Relaxed structures from a DFT study of interstitial He at the intrinsic stacking fault on (111) in AlSb (F-43m)

They can include metastable forms, forms that only their symmetry keeps from distorting, and reference structures, such as a clean host or a free molecule. Many lattices were held, and may come from another functional. Learned potentials proposed many of the starting structures, and made any amorphous part.

A periodic cell with the fault and a point defect at one site (96 Al, 1 He and 96 Sb atoms), relaxed in r2SCAN:
193
Lattice="13.1117 -7.5701 0 0 15.1401 0 0 0 28.5801" pbc="T T T"
Sb 6.553 -3.783 2.658
Sb 10.925 -3.785 2.659
Sb 4.368 0.001 2.66
Sb 8.739 0 2.659
Sb 13.11 -0.001 2.659
Sb 2.184 3.785 2.66
Sb 6.553 3.785 2.66
Sb 10.923 3.785 2.659
Sb 4.368 7.571 2.659
Sb 8.738 7.57 2.659
Sb 13.109 7.57 2.66
Sb 2.183 11.357 2.659
Al 8.739 -5.046 3.546
Al 10.925 -1.262 3.55
Al 13.109 2.524 3.546
Al 10.923 6.308 3.55
Al 4.368 10.095 3.549
Al 2.183 -1.26 3.551
Al 6.554 -1.26 3.551
Al -0.001 2.523 3.551
Al 4.369 2.523 3.553
Al 8.738 2.524 3.551
Al 2.184 6.308 3.551
Al 6.553 6.308 3.551
Sb 8.739 -5.046 6.221
Sb 2.184 -1.26 6.227
Sb 6.554 -1.26 6.227
Sb 10.925 -1.262 6.225
Sb 0 2.523 6.227
Sb 4.369 2.524 6.229
Sb 8.738 2.523 6.227
Sb 13.109 2.524 6.221
Sb 2.185 6.308 6.227
Sb 6.554 6.308 6.227
Sb 10.924 6.308 6.225
Sb 4.369 10.095 6.225
Al 10.924 -6.307 7.113
Al 4.369 -2.523 7.118
Al 8.739 -2.524 7.114
Al 2.185 1.262 7.122
Al 6.554 1.262 7.122
Al 10.926 1.262 7.113
Al -0.001 5.047 7.118
Al 4.369 5.046 7.122
Al 8.739 5.047 7.118
Al 13.11 5.046 7.113
Al 2.183 8.833 7.113
Al 6.555 8.833 7.113
Sb 10.924 -6.308 9.788
Sb 4.37 -2.523 9.794
Sb 8.741 -2.526 9.789
Sb 2.186 1.262 9.798
Sb 6.555 1.262 9.798
Sb 10.928 1.262 9.788
Sb 0 5.046 9.793
Sb 4.37 5.046 9.798
Sb 8.74 5.047 9.793
Sb 13.11 5.045 9.788
Sb 2.183 8.833 9.788
Sb 6.557 8.833 9.789
Al 6.556 -3.785 10.69
Al 10.926 -3.786 10.689
Al 4.371 -0.002 10.699
Al 8.744 -0.003 10.682
Al 2.183 3.786 10.7
Al 6.557 3.786 10.699
Al 10.926 3.784 10.689
Al 0 7.57 10.688
Al 4.37 7.574 10.681
Al 8.74 7.571 10.689
Al 13.108 7.568 10.681
Al 2.184 11.356 10.688
Sb 6.558 -3.781 13.378
Sb 10.929 -3.789 13.377
Sb 4.37 0.001 13.387
Sb 8.761 -0.012 13.368
Sb 2.187 3.783 13.387
Sb 6.554 3.783 13.386
Sb 10.924 3.781 13.377
Sb 0.004 7.568 13.377
Sb 4.37 7.594 13.367
Sb 8.737 7.569 13.377
Sb 13.091 7.558 13.367
Sb 2.183 11.359 13.377
Al 4.37 -2.523 14.279
Al 8.746 -2.529 14.281
Al 2.153 1.242 14.275
Al 6.586 1.243 14.277
Al 10.933 1.259 14.28
Al 0.001 5.045 14.28
Al 8.74 5.045 14.279
Al 13.106 5.041 14.281
Al 4.371 5.083 14.274
Al 2.182 8.838 14.28
Al 6.558 8.838 14.281
Al 10.919 8.83 14.281
He 4.378 2.526 15.469
Sb 4.372 -2.524 16.967
Sb 8.746 -2.528 16.968
Sb 2.157 1.243 16.974
Sb 6.586 1.243 16.975
Sb 10.933 1.259 16.968
Sb 0.001 5.046 16.967
Sb 8.742 5.046 16.967
Sb 13.109 5.042 16.968
Sb 4.371 5.08 16.974
Sb 2.185 8.836 16.968
Sb 6.558 8.836 16.968
Sb 10.923 8.829 16.968
Al 6.558 -3.783 17.863
Al 10.93 -3.788 17.864
Al 4.372 0.002 17.855
Al 8.761 -0.011 17.875
Al 2.19 3.782 17.854
Al 6.554 3.783 17.854
Al 10.925 3.782 17.864
Al 0.005 7.568 17.863
Al 4.372 7.59 17.875
Al 8.739 7.568 17.864
Al 13.095 7.559 17.876
Al 2.186 11.358 17.863
Sb 6.557 -3.784 20.539
Sb 10.928 -3.786 20.539
Sb 4.371 0.001 20.533
Sb 8.747 -0.003 20.547
Sb 2.186 3.784 20.532
Sb 6.556 3.785 20.532
Sb 10.927 3.783 20.539
Sb 0.002 7.569 20.539
Sb 4.371 7.575 20.547
Sb 8.741 7.569 20.539
Sb 13.108 7.566 20.547
Sb 2.186 11.356 20.539
Al 8.742 -5.047 21.431
Al 2.188 -1.261 21.43
Al 6.556 -1.261 21.429
Al 10.931 -1.264 21.435
Al 0.002 2.523 21.43
Al 4.371 2.523 21.427
Al 8.741 2.524 21.429
Al 2.187 6.306 21.429
Al 6.557 6.307 21.429
Al 10.923 6.306 21.435
Al 0.002 10.093 21.431
Al 4.372 10.098 21.435
Sb 8.74 -5.047 24.107
Sb 2.185 -1.261 24.106
Sb 6.554 -1.261 24.106
Sb 10.927 -1.263 24.11
Sb 0 2.523 24.106
Sb 4.369 2.524 24.103
Sb 8.739 2.524 24.106
Sb 13.11 2.523 24.107
Sb 2.184 6.308 24.106
Sb 6.554 6.308 24.106
Sb 10.924 6.307 24.11
Sb 4.37 10.095 24.11
Al 10.926 -6.308 24.998
Al 4.37 -2.522 25
Al 8.74 -2.523 24.998
Al 2.185 1.262 24.997
Al 6.554 1.262 24.996
Al 10.925 1.262 24.998
Al 0 5.046 25
Al 4.369 5.046 24.997
Al 8.738 5.046 25
Al 2.184 8.831 24.997
Al 6.555 8.831 24.998
Al 0 12.617 24.998
Sb 10.924 -6.308 27.673
Sb 4.368 -2.522 27.674
Sb 8.739 -2.523 27.673
Sb 13.11 -2.523 27.675
Sb 2.183 1.262 27.673
Sb 6.553 1.262 27.672
Sb 10.924 1.262 27.673
Sb 4.368 5.047 27.673
Sb 8.737 5.047 27.675
Sb 13.109 5.047 27.674
Sb 2.183 8.832 27.673
Sb 6.554 8.832 27.673
Al 13.11 -7.57 28.564
Al 6.554 -3.784 28.563
Al 10.925 -3.785 28.564
Al 4.369 0.001 28.564
Al 8.738 0.001 28.564
Al 13.11 0 28.564
Al 2.184 3.785 28.565
Al 6.552 3.785 28.564
Al 10.923 3.785 28.563
Al 4.368 7.57 28.564
Al 8.739 7.57 28.564
Al 2.183 11.356 28.564

A periodic cell with the fault and a point defect at one site (96 Al, 1 He and 96 Sb atoms), relaxed in r2SCAN:
193
Lattice="13.1117 -7.5701 0 0 15.1401 0 0 0 28.5801" pbc="T T T"
Sb 6.554 -3.784 2.659
Sb 10.925 -3.785 2.659
Sb 0 0.001 2.657
Sb 4.369 0.001 2.66
Sb 8.738 0.001 2.658
Sb 2.184 3.785 2.66
Sb 6.554 3.785 2.66
Sb 10.924 3.786 2.659
Sb -0.001 7.57 2.659
Sb 4.369 7.568 2.658
Sb 8.739 7.57 2.659
Sb 2.184 11.356 2.659
Al 8.739 -5.046 3.549
Al 10.923 -1.26 3.547
Al 13.11 2.524 3.549
Al 10.927 6.31 3.547
Al 4.369 10.091 3.547
Al 2.184 -1.261 3.55
Al 6.554 -1.261 3.551
Al -0.001 2.524 3.551
Al 4.369 2.524 3.555
Al 8.739 2.524 3.551
Al 2.184 6.308 3.551
Al 6.554 6.308 3.551
Sb 8.74 -5.047 6.225
Sb 2.185 -1.26 6.226
Sb 6.555 -1.26 6.227
Sb 10.922 -1.259 6.223
Sb 0 2.523 6.227
Sb 4.369 2.523 6.231
Sb 8.739 2.523 6.227
Sb 2.185 6.307 6.227
Sb 6.554 6.307 6.227
Sb 10.929 6.311 6.222
Sb -0.001 10.093 6.225
Sb 4.369 10.089 6.222
Al 10.926 -6.307 7.117
Al 8.739 -2.524 7.117
Al 13.107 -2.521 7.108
Al 2.184 1.262 7.124
Al 6.555 1.262 7.125
Al 10.925 1.263 7.117
Al 4.369 5.046 7.125
Al 8.745 5.049 7.108
Al 2.183 8.831 7.116
Al 6.556 8.83 7.116
Al 0 12.617 7.116
Al 4.37 12.612 7.108
Sb 10.928 -6.306 9.793
Sb 8.737 -2.523 9.793
Sb 13.092 -2.512 9.782
Sb 2.185 1.262 9.799
Sb 6.554 1.262 9.799
Sb 10.924 1.265 9.793
Sb 4.37 5.045 9.8
Sb 8.76 5.057 9.782
Sb 2.183 8.828 9.792
Sb 6.557 8.828 9.792
Sb 0.003 12.617 9.792
Sb 4.37 12.594 9.782
Al 10.92 -3.784 10.693
Al 0 0 10.691
Al 4.37 -0.036 10.685
Al 8.74 0 10.691
Al 13.107 0.005 10.693
Al 2.154 3.802 10.685
Al 6.586 3.803 10.686
Al 10.932 3.786 10.692
Al 4.37 7.569 10.691
Al 8.745 7.575 10.693
Al 2.183 11.349 10.692
Al 6.558 11.349 10.693
He 4.375 2.526 11.869
Sb 10.92 -3.783 13.38
Sb -0.001 -0.001 13.379
Sb 4.37 -0.034 13.385
Sb 8.74 0 13.379
Sb 13.106 0.003 13.38
Sb 2.156 3.801 13.385
Sb 6.585 3.801 13.385
Sb 10.931 3.787 13.38
Sb 4.37 7.569 13.379
Sb 8.745 7.573 13.38
Sb 2.184 11.349 13.38
Sb 6.556 11.348 13.38
Al 10.928 -6.306 14.282
Al 8.736 -2.523 14.282
Al 13.093 -2.514 14.293
Al 2.187 1.262 14.271
Al 6.552 1.263 14.271
Al 10.923 1.264 14.282
Al 4.37 5.042 14.271
Al 8.758 5.056 14.294
Al 2.183 8.827 14.282
Al 6.556 8.827 14.282
Al 0.003 12.617 14.282
Al 4.37 12.596 14.293
Sb 10.927 -6.308 16.969
Sb 8.74 -2.524 16.969
Sb 13.108 -2.522 16.976
Sb 2.186 1.262 16.961
Sb 6.555 1.262 16.961
Sb 10.925 1.262 16.969
Sb 4.371 5.045 16.961
Sb 8.745 5.048 16.977
Sb 2.185 8.83 16.969
Sb 6.556 8.83 16.969
Sb 0.001 12.616 16.969
Sb 4.371 12.612 16.977
Al 10.924 -3.785 17.867
Al 0.002 0.001 17.861
Al 4.371 0.001 17.859
Al 8.739 0.001 17.861
Al 13.11 0.002 17.867
Al 2.186 3.784 17.859
Al 6.555 3.784 17.86
Al 10.929 3.785 17.867
Al 4.371 7.567 17.862
Al 8.743 7.572 17.867
Al 2.184 11.353 17.867
Al 6.557 11.352 17.867
Sb 6.556 -3.786 20.541
Sb 10.925 -3.786 20.541
Sb 0.001 0 20.537
Sb 4.371 0 20.536
Sb 8.74 0 20.537
Sb 2.185 3.785 20.536
Sb 6.556 3.785 20.536
Sb 10.927 3.785 20.541
Sb -0.001 7.571 20.541
Sb 4.37 7.569 20.538
Sb 8.741 7.571 20.541
Sb 2.185 11.354 20.541
Al 8.741 -5.047 21.434
Al 2.186 -1.261 21.429
Al 6.555 -1.262 21.43
Al 10.926 -1.261 21.43
Al 0.001 2.523 21.429
Al 4.371 2.523 21.428
Al 8.741 2.523 21.43
Al 2.185 6.308 21.43
Al 6.556 6.308 21.43
Al 10.927 6.309 21.43
Al 0 10.093 21.434
Al 4.37 10.092 21.431
Sb 8.741 -5.047 24.109
Sb 2.186 -1.261 24.106
Sb 6.556 -1.261 24.106
Sb 10.926 -1.261 24.107
Sb 0 2.524 24.106
Sb 4.371 2.523 24.104
Sb 8.741 2.524 24.106
Sb 2.185 6.308 24.106
Sb 6.556 6.308 24.106
Sb 10.927 6.309 24.107
Sb 0 10.094 24.109
Sb 4.371 10.093 24.107
Al 10.927 -6.308 24.998
Al 4.371 -2.523 24.998
Al 8.741 -2.523 24.998
Al 2.186 1.262 24.996
Al 6.555 1.262 24.997
Al 10.926 1.262 24.998
Al 0 5.047 24.998
Al 4.37 5.046 24.997
Al 8.741 5.047 24.998
Al 2.186 8.832 24.998
Al 6.556 8.831 24.998
Al 0 12.618 24.998
Sb 10.926 -6.308 27.673
Sb 4.37 -2.523 27.673
Sb 8.74 -2.523 27.673
Sb 2.186 1.262 27.672
Sb 6.555 1.262 27.672
Sb 10.925 1.262 27.673
Sb 0 5.047 27.673
Sb 4.37 5.046 27.672
Sb 8.74 5.047 27.673
Sb 2.185 8.832 27.674
Sb 6.555 8.831 27.674
Sb 0 12.617 27.673
Al 6.555 -3.785 28.564
Al 10.926 -3.785 28.564
Al 0.001 0.001 28.562
Al 4.37 0 28.564
Al 8.739 0.001 28.563
Al 2.185 3.785 28.564
Al 6.555 3.785 28.564
Al 10.926 3.785 28.564
Al -0.001 7.57 28.564
Al 4.37 7.569 28.563
Al 8.741 7.57 28.564
Al 2.185 11.355 28.564

A periodic cell with the fault and a point defect at one site (96 Al, 1 He and 96 Sb atoms), relaxed in r2SCAN:
193
Lattice="13.1117 -7.5701 0 0 15.1401 0 0 0 28.5801" pbc="T T T"
He 4.372 2.524 0.875
Sb 10.924 -3.786 2.66
Sb 0.003 0 2.658
Sb 4.37 -0.008 2.663
Sb 8.738 -0.001 2.658
Sb 13.109 -0.001 2.66
Sb 2.18 3.786 2.664
Sb 6.562 3.786 2.664
Sb 10.929 3.784 2.659
Sb 4.371 7.565 2.658
Sb 8.743 7.569 2.66
Sb 2.185 11.351 2.66
Sb 6.556 11.351 2.659
Al 10.923 -1.262 3.55
Al 10.93 6.308 3.55
Al 4.371 10.089 3.549
Al 13.11 -5.046 3.552
Al 6.555 -1.266 3.552
Al 4.371 2.521 3.59
Al 8.744 2.523 3.552
Al 2.182 6.307 3.552
Al 6.559 6.307 3.552
Al 0 10.091 3.551
Al 8.741 10.091 3.551
Al 2.187 13.874 3.552
Sb 13.11 -5.049 6.229
Sb 6.556 -1.264 6.228
Sb 10.926 -1.264 6.226
Sb 8.742 2.521 6.229
Sb 2.184 6.308 6.229
Sb 6.556 6.308 6.229
Sb 10.926 6.307 6.226
Sb -0.001 10.092 6.228
Sb 4.37 10.092 6.226
Sb 8.74 10.091 6.227
Sb 2.183 13.876 6.229
Sb 4.37 2.521 6.255
Al 8.741 -2.525 7.119
Al 2.179 1.257 7.125
Al 6.561 1.257 7.125
Al 10.927 1.259 7.12
Al -0.001 5.045 7.119
Al 8.741 5.045 7.119
Al 13.11 5.045 7.12
Al 4.37 5.052 7.125
Al 2.185 8.831 7.119
Al 6.555 8.831 7.119
Al 10.925 8.829 7.12
Al 4.37 12.615 7.118
Sb 8.74 -2.524 9.794
Sb 13.109 -2.524 9.794
Sb 2.182 1.26 9.799
Sb 6.556 1.26 9.799
Sb 10.925 1.261 9.795
Sb 4.369 5.048 9.799
Sb 8.74 5.046 9.794
Sb 13.109 5.046 9.795
Sb 2.184 8.832 9.794
Sb 6.554 8.832 9.795
Sb 10.924 8.83 9.795
Sb 4.368 12.616 9.794
Al 6.554 -3.785 10.692
Al 10.925 -3.786 10.692
Al 4.369 -0.001 10.693
Al 8.742 -0.002 10.695
Al 2.183 3.785 10.693
Al 6.555 3.785 10.692
Al 10.924 3.784 10.692
Al -0.001 7.57 10.692
Al 4.369 7.572 10.695
Al 8.739 7.57 10.692
Al 13.108 7.568 10.695
Al 2.183 11.355 10.692
Sb 6.554 -3.785 13.379
Sb 10.925 -3.785 13.38
Sb 4.369 0 13.38
Sb 8.74 0 13.381
Sb 2.183 3.785 13.38
Sb 6.555 3.785 13.38
Sb 10.925 3.785 13.38
Sb -0.001 7.57 13.379
Sb 4.369 7.571 13.381
Sb 8.739 7.57 13.38
Sb 13.11 7.57 13.381
Sb 2.184 11.355 13.379
Al 10.924 -6.308 14.281
Al 4.369 -2.523 14.281
Al 8.74 -2.524 14.281
Al 13.11 -2.523 14.281
Al 2.184 1.262 14.28
Al 6.554 1.262 14.28
Al 10.925 1.262 14.281
Al 4.369 5.047 14.28
Al 8.74 5.047 14.281
Al 13.11 5.046 14.281
Al 2.183 8.832 14.281
Al 6.555 8.832 14.281
Sb 10.926 -6.307 16.967
Sb 4.37 -2.522 16.967
Sb 8.74 -2.522 16.967
Sb 2.185 1.263 16.967
Sb 6.555 1.263 16.966
Sb 10.926 1.263 16.967
Sb -0.001 5.048 16.967
Sb 4.37 5.047 16.967
Sb 8.74 5.048 16.967
Sb 2.184 8.833 16.967
Sb 6.555 8.833 16.967
Sb 0 12.618 16.967
Al 6.555 -3.784 17.861
Al 10.926 -3.784 17.861
Al 0 0.002 17.86
Al 4.37 0.001 17.861
Al 8.74 0.002 17.859
Al 2.185 3.786 17.861
Al 6.555 3.786 17.861
Al 10.926 3.787 17.861
Al -0.001 7.571 17.861
Al 4.37 7.571 17.86
Al 8.741 7.572 17.861
Al 2.185 11.356 17.861
Sb 6.556 -3.784 20.536
Sb 10.926 -3.783 20.536
Sb 0.002 0.003 20.534
Sb 4.371 0.002 20.536
Sb 8.74 0.003 20.534
Sb 2.186 3.786 20.536
Sb 6.555 3.786 20.536
Sb 10.927 3.787 20.535
Sb 0 7.572 20.536
Sb 4.37 7.57 20.535
Sb 8.742 7.572 20.536
Sb 2.185 11.356 20.536
Al 8.741 -5.045 21.427
Al 2.186 -1.261 21.426
Al 6.556 -1.26 21.426
Al 10.925 -1.259 21.424
Al 0 2.526 21.426
Al 4.371 2.525 21.43
Al 8.742 2.526 21.425
Al 2.185 6.31 21.426
Al 6.556 6.31 21.426
Al 10.929 6.311 21.424
Al 0 10.095 21.427
Al 4.371 10.093 21.425
Sb 8.742 -5.046 24.103
Sb 2.187 -1.261 24.101
Sb 6.557 -1.262 24.101
Sb 10.923 -1.258 24.099
Sb 0.001 2.525 24.101
Sb 4.372 2.525 24.106
Sb 8.743 2.525 24.101
Sb 2.185 6.309 24.102
Sb 6.558 6.31 24.101
Sb 10.932 6.312 24.1
Sb 0.001 10.095 24.102
Sb 4.372 10.09 24.1
Al 10.928 -6.306 24.994
Al 8.741 -2.523 24.994
Al 13.108 -2.52 24.986
Al 2.184 1.261 24.993
Al 6.56 1.261 24.993
Al 10.927 1.264 24.993
Al 8.746 5.05 24.986
Al 4.372 5.051 24.994
Al 2.185 8.832 24.994
Al 6.559 8.832 24.994
Al 0.003 12.617 24.994
Al 4.372 12.613 24.986
Sb 10.929 -6.307 27.67
Sb 8.739 -2.524 27.67
Sb 13.091 -2.511 27.662
Sb 2.181 1.259 27.666
Sb 6.562 1.258 27.665
Sb 10.925 1.264 27.67
Sb 4.372 5.053 27.667
Sb 8.763 5.058 27.661
Sb 2.184 8.828 27.67
Sb 6.558 8.829 27.67
Sb 0.004 12.616 27.67
Sb 4.371 12.592 27.661
Al 4.371 -0.036 28.549
Al 2.155 3.803 28.55
Al 10.92 -3.786 28.564
Al 0.001 -0.001 28.561
Al 8.743 -0.001 28.561
Al 13.108 0.006 28.564
Al 6.588 3.802 28.55
Al 10.935 3.785 28.564
Al 4.371 7.571 28.561
Al 8.746 7.576 28.564
Al 2.182 11.348 28.564
Al 6.56 11.349 28.564

A periodic cell with the fault and a point defect at one site (96 Al, 1 He and 96 Sb atoms), relaxed in r2SCAN:
193
Lattice="13.1117 -7.5701 0 0 15.1401 0 0 0 28.5801" pbc="T T T"
He 2.189 1.265 1.765
Sb 10.926 -3.785 2.659
Sb 4.414 -0.025 2.677
Sb 8.75 -0.001 2.658
Sb 13.108 0.011 2.659
Sb 2.184 3.837 2.677
Sb 6.555 3.786 2.66
Sb 10.919 3.779 2.658
Sb 13.067 7.545 2.678
Sb 4.373 7.581 2.659
Sb 8.731 7.569 2.659
Sb 6.562 11.349 2.658
Sb 2.185 11.356 2.66
Al 2.185 -1.263 3.553
Al 6.587 -1.279 3.566
Al 10.932 -1.262 3.552
Al -0.001 2.525 3.552
Al 4.371 2.525 3.553
Al 8.737 2.519 3.552
Al 13.109 2.53 3.552
Al 2.184 6.347 3.566
Al 6.549 6.308 3.552
Al 10.893 6.291 3.567
Al 4.372 10.1 3.553
Al 8.744 10.09 3.552
Sb 8.741 -5.047 6.228
Sb 13.11 -5.045 6.229
Sb 2.185 -1.262 6.23
Sb 6.562 -1.264 6.238
Sb 10.927 -1.261 6.228
Sb 4.371 2.525 6.23
Sb 8.74 2.523 6.229
Sb 2.185 6.316 6.239
Sb 6.554 6.309 6.229
Sb 10.92 6.305 6.239
Sb -0.001 10.096 6.229
Sb 4.371 10.096 6.229
Al 10.925 -6.308 7.121
Al 4.37 -2.523 7.121
Al 8.745 -2.526 7.126
Al 2.184 1.263 7.118
Al 6.556 1.262 7.121
Al 10.926 1.262 7.119
Al -0.001 5.048 7.121
Al 4.369 5.047 7.122
Al 8.735 5.044 7.126
Al 2.185 8.839 7.126
Al 6.555 8.832 7.12
Al -0.001 12.618 7.122
Sb 10.926 -6.308 9.796
Sb 4.37 -2.523 9.796
Sb 8.743 -2.525 9.799
Sb 2.185 1.262 9.794
Sb 6.555 1.262 9.796
Sb 10.926 1.262 9.794
Sb -0.001 5.047 9.796
Sb 4.369 5.047 9.797
Sb 8.738 5.045 9.8
Sb 2.185 8.835 9.799
Sb 6.555 8.832 9.795
Sb -0.001 12.617 9.797
Al 6.555 -3.786 10.693
Al 10.928 -3.786 10.696
Al 0 0.001 10.693
Al 4.369 0 10.692
Al 8.741 0 10.693
Al 2.184 3.785 10.693
Al 6.553 3.784 10.696
Al 10.926 3.785 10.693
Al -0.001 7.571 10.693
Al 4.37 7.571 10.693
Al 8.74 7.57 10.693
Al 2.185 11.358 10.696
Sb 10.924 -3.786 13.382
Sb 4.368 -0.001 13.379
Sb 8.739 0 13.379
Sb 13.109 0 13.38
Sb 2.182 3.784 13.38
Sb 6.552 3.784 13.382
Sb 10.924 3.784 13.38
Sb 4.368 7.57 13.38
Sb 8.738 7.57 13.38
Sb 13.109 7.57 13.38
Sb 2.182 11.355 13.382
Sb 6.553 11.354 13.38
Al 8.738 -2.523 14.279
Al 13.109 -2.523 14.281
Al 2.183 1.261 14.28
Al 6.553 1.26 14.28
Al 10.924 1.261 14.281
Al 4.367 5.047 14.28
Al 8.738 5.046 14.279
Al 13.108 5.047 14.28
Al 2.182 8.831 14.28
Al 6.553 8.831 14.281
Al 10.924 8.831 14.28
Al 4.368 12.616 14.28
Sb 10.926 -6.31 16.966
Sb 4.371 -2.525 16.967
Sb 8.74 -2.524 16.965
Sb 2.185 1.26 16.967
Sb 6.556 1.261 16.966
Sb 10.926 1.261 16.967
Sb 0 5.046 16.967
Sb 4.37 5.046 16.966
Sb 8.742 5.046 16.966
Sb 2.185 8.829 16.966
Sb 6.556 8.831 16.968
Sb 0 12.615 16.967
Al 6.556 -3.786 17.861
Al 10.926 -3.785 17.858
Al 0 -0.001 17.86
Al 4.371 -0.001 17.86
Al 8.742 -0.001 17.861
Al 2.186 3.784 17.86
Al 6.557 3.785 17.858
Al 10.927 3.784 17.861
Al 0 7.569 17.862
Al 4.371 7.569 17.862
Al 8.742 7.569 17.861
Al 2.186 11.353 17.858
Sb 10.923 -3.784 20.532
Sb 4.37 -0.001 20.534
Sb 8.74 0 20.536
Sb 2.185 3.784 20.534
Sb 6.558 3.786 20.532
Sb 10.926 3.784 20.536
Sb -0.001 7.569 20.536
Sb 4.369 7.568 20.536
Sb 8.741 7.57 20.536
Sb 2.184 11.35 20.532
Sb 6.554 11.354 20.536
Sb -0.001 15.139 20.534
Al 8.74 -5.047 21.427
Al 13.108 -5.046 21.419
Al 6.555 -1.263 21.427
Al 10.925 -1.262 21.427
Al 4.374 2.525 21.42
Al 8.741 2.523 21.427
Al 2.184 6.307 21.427
Al 6.556 6.308 21.427
Al 10.926 6.308 21.427
Al -0.001 10.092 21.427
Al 4.37 10.092 21.427
Al 2.185 13.874 21.419
Sb 8.741 -5.046 24.103
Sb 13.106 -5.043 24.093
Sb 6.556 -1.262 24.103
Sb 10.926 -1.261 24.103
Sb 4.377 2.528 24.093
Sb 8.741 2.524 24.102
Sb 2.185 6.309 24.103
Sb 6.556 6.309 24.103
Sb 10.927 6.308 24.103
Sb 0 10.093 24.103
Sb 4.37 10.093 24.103
Sb 2.185 13.871 24.093
Al 10.926 -6.308 24.994
Al 4.372 -2.524 24.994
Al 8.742 -2.523 24.995
Al 2.186 1.262 24.953
Al 6.557 1.262 24.994
Al 10.927 1.262 24.994
Al 0 5.048 24.994
Al 4.371 5.048 24.994
Al 8.741 5.047 24.995
Al 2.186 8.832 24.995
Al 6.557 8.833 24.995
Al 0 12.617 24.994
Sb 2.186 1.263 27.615
Sb 10.925 -6.309 27.67
Sb 4.371 -2.524 27.67
Sb 8.742 -2.523 27.671
Sb 6.557 1.262 27.669
Sb 10.926 1.262 27.67
Sb -0.001 5.049 27.67
Sb 4.371 5.049 27.67
Sb 8.74 5.047 27.671
Sb 13.11 5.047 27.67
Sb 2.185 8.834 27.671
Sb 6.555 8.832 27.671
Al 6.556 -3.784 28.561
Al 10.927 -3.785 28.562
Al -0.001 0 28.562
Al 4.372 -0.001 28.561
Al 8.741 0 28.561
Al 2.185 3.789 28.561
Al 6.555 3.785 28.563
Al 10.925 3.785 28.562
Al 0 7.572 28.562
Al 4.37 7.572 28.562
Al 8.74 7.57 28.562
Al 2.185 11.357 28.563
